Relaxed structures from a DFT study of the asymmetric 46.4° grain boundary (12 -11 5)/(16 -3 -5) (Σ29) in bcc W

They can include metastable forms and reference structures, such as a clean host or a free molecule. Learned potentials proposed many of the starting structures, and made any amorphous part.

A form of the boundary (W155), relaxed in r2SCAN:
155
Lattice="9.374 0 0.0001 -2.6783 9.1219 -0.0064 -4.0956 -1.546 29.4167" pbc="T T T"
W 0 0 0
W 2.144 3.934 0.188
W 4.28 7.864 0.372
W -0.265 2.674 0.569
W 1.875 6.606 0.742
W 6.693 1.419 0.939
W -0.529 5.342 1.106
W 4.28 0.156 1.305
W 6.428 4.085 1.486
W -0.796 8.023 1.664
W 4.011 2.823 1.868
W 6.158 6.764 2.023
W 1.606 1.576 2.247
W 3.741 5.499 2.415
W 8.572 0.327 2.598
W 1.34 4.245 2.808
W 3.465 8.188 2.972
W -1.07 2.989 3.187
W 1.065 6.912 3.366
W 5.877 1.737 3.549
W -1.316 5.647 3.671
W 3.475 0.46 3.947
W 5.617 4.388 4.067
W -1.593 8.335 4.249
W 3.212 3.139 4.486
W 5.341 7.109 4.567
W 0.82 1.906 4.853
W 2.923 5.816 5.018
W 7.746 0.669 5.186
W 0.538 4.545 5.468
W 2.638 8.482 5.572
W 7.503 3.278 5.848
W -2.068 5.93 6.08
W 0.284 7.193 6.073
W 5.032 2.066 6.204
W 2.69 0.719 6.61
W 4.834 4.868 6.619
W -2.387 8.654 6.717
W 2.529 3.383 7.133
W 4.535 7.488 7.137
W 0.084 2.191 7.447
W 2.207 5.932 7.706
W 6.783 1.037 7.773
W 1.894 8.364 8.299
W -2.469 6.386 8.447
W -0.063 4.742 8.457
W 5.45 3.583 8.734
W -0.54 -0.151 9.124
W 3.699 1.477 9.103
W 4.463 6.278 9.488
W -0.452 7.72 9.619
W -1.329 2.439 9.718
W 2.777 3.791 9.856
W 6.412 -0.243 10.191
W 1.343 1.072 10.503
W -2.163 4.894 10.459
W 2.03 6.246 10.588
W 5.592 2.266 10.948
W 0.497 3.581 11.238
W -2.965 7.431 11.185
W 3.978 -0.361 11.38
W 4.75 4.777 11.652
W -1.091 0.86 11.898
W -0.296 6.085 11.968
W 3.161 2.147 12.17
W 3.963 7.31 12.397
W -1.904 3.382 12.623
W 1.59 -0.531 12.73
W 2.35 4.657 12.914
W 5.846 0.704 13.135
W -2.714 5.9 13.344
W 0.776 1.974 13.501
W 1.554 7.169 13.659
W 5.043 3.225 13.868
W -0.838 -0.706 14.078
W -0.031 4.484 14.242
W 3.438 0.557 14.427
W 4.237 5.745 14.589
W -1.636 1.81 14.827
W -0.838 6.999 14.988
W 2.632 3.072 15.173
W 3.438 8.262 15.338
W -2.443 4.33 15.548
W 1.046 0.386 15.757
W 1.824 5.581 15.915
W 5.314 1.655 16.072
W -3.246 6.851 16.28
W 0.25 2.899 16.502
W 1.01 8.086 16.685
W 4.504 4.173 16.793
W -1.362 0.246 17.019
W -0.561 5.408 17.246
W 2.897 1.47 17.448
W 3.691 6.695 17.517
W -2.15 2.778 17.764
W -1.378 7.916 18.036
W 5.565 0.125 18.231
W 2.103 3.975 18.177
W -2.991 5.289 18.467
W 0.571 1.309 18.828
W 1.257 6.483 18.913
W 4.763 2.661 18.957
W -3.811 7.799 19.225
W -0.177 3.765 19.559
W 3.929 5.116 19.697
W 3.052 -0.165 19.796
W -1.863 1.277 19.928
W -1.099 6.079 20.312
W 3.14 7.706 20.291
W -2.85 3.972 20.681
W 5.069 1.169 20.968
W 2.663 2.813 20.958
W 0.707 -0.809 21.116
W -4.183 6.518 21.642
W 0.393 1.623 21.709
W 2.517 5.364 21.968
W -1.935 0.067 22.278
W 0.071 4.172 22.283
W 4.988 -1.099 22.699
W -2.234 2.687 22.796
W -0.089 6.836 22.805
W -2.431 5.489 23.211
W 2.316 0.362 23.343
W 4.668 1.625 23.335
W 4.472 4.277 23.567
W -0.038 -0.927 23.844
W 2.062 3.011 23.947
W -5.146 6.887 24.23
W -0.323 1.739 24.398
W 1.78 5.649 24.562
W -2.741 0.446 24.849
W -0.612 4.417 24.929
W 4.193 -0.78 25.167
W -3.016 3.167 25.349
W -0.875 7.095 25.469
W 3.916 1.908 25.745
W -3.277 5.819 25.867
W 1.535 0.643 26.05
W 3.67 4.567 26.228
W -0.865 -0.632 26.444
W 1.26 3.31 26.607
W -5.972 7.228 26.818
W -1.141 2.057 27.001
W 0.994 5.979 27.169
W -3.558 0.791 27.392
W -1.411 4.732 27.547
W 3.397 -0.467 27.752
W -3.827 3.47 27.929
W -1.68 7.399 28.111
W 3.129 2.213 28.31
W -4.093 6.137 28.476
W 0.725 0.949 28.674
W 2.865 4.881 28.846
W -1.68 -0.309 29.043
W 0.456 3.621 29.227
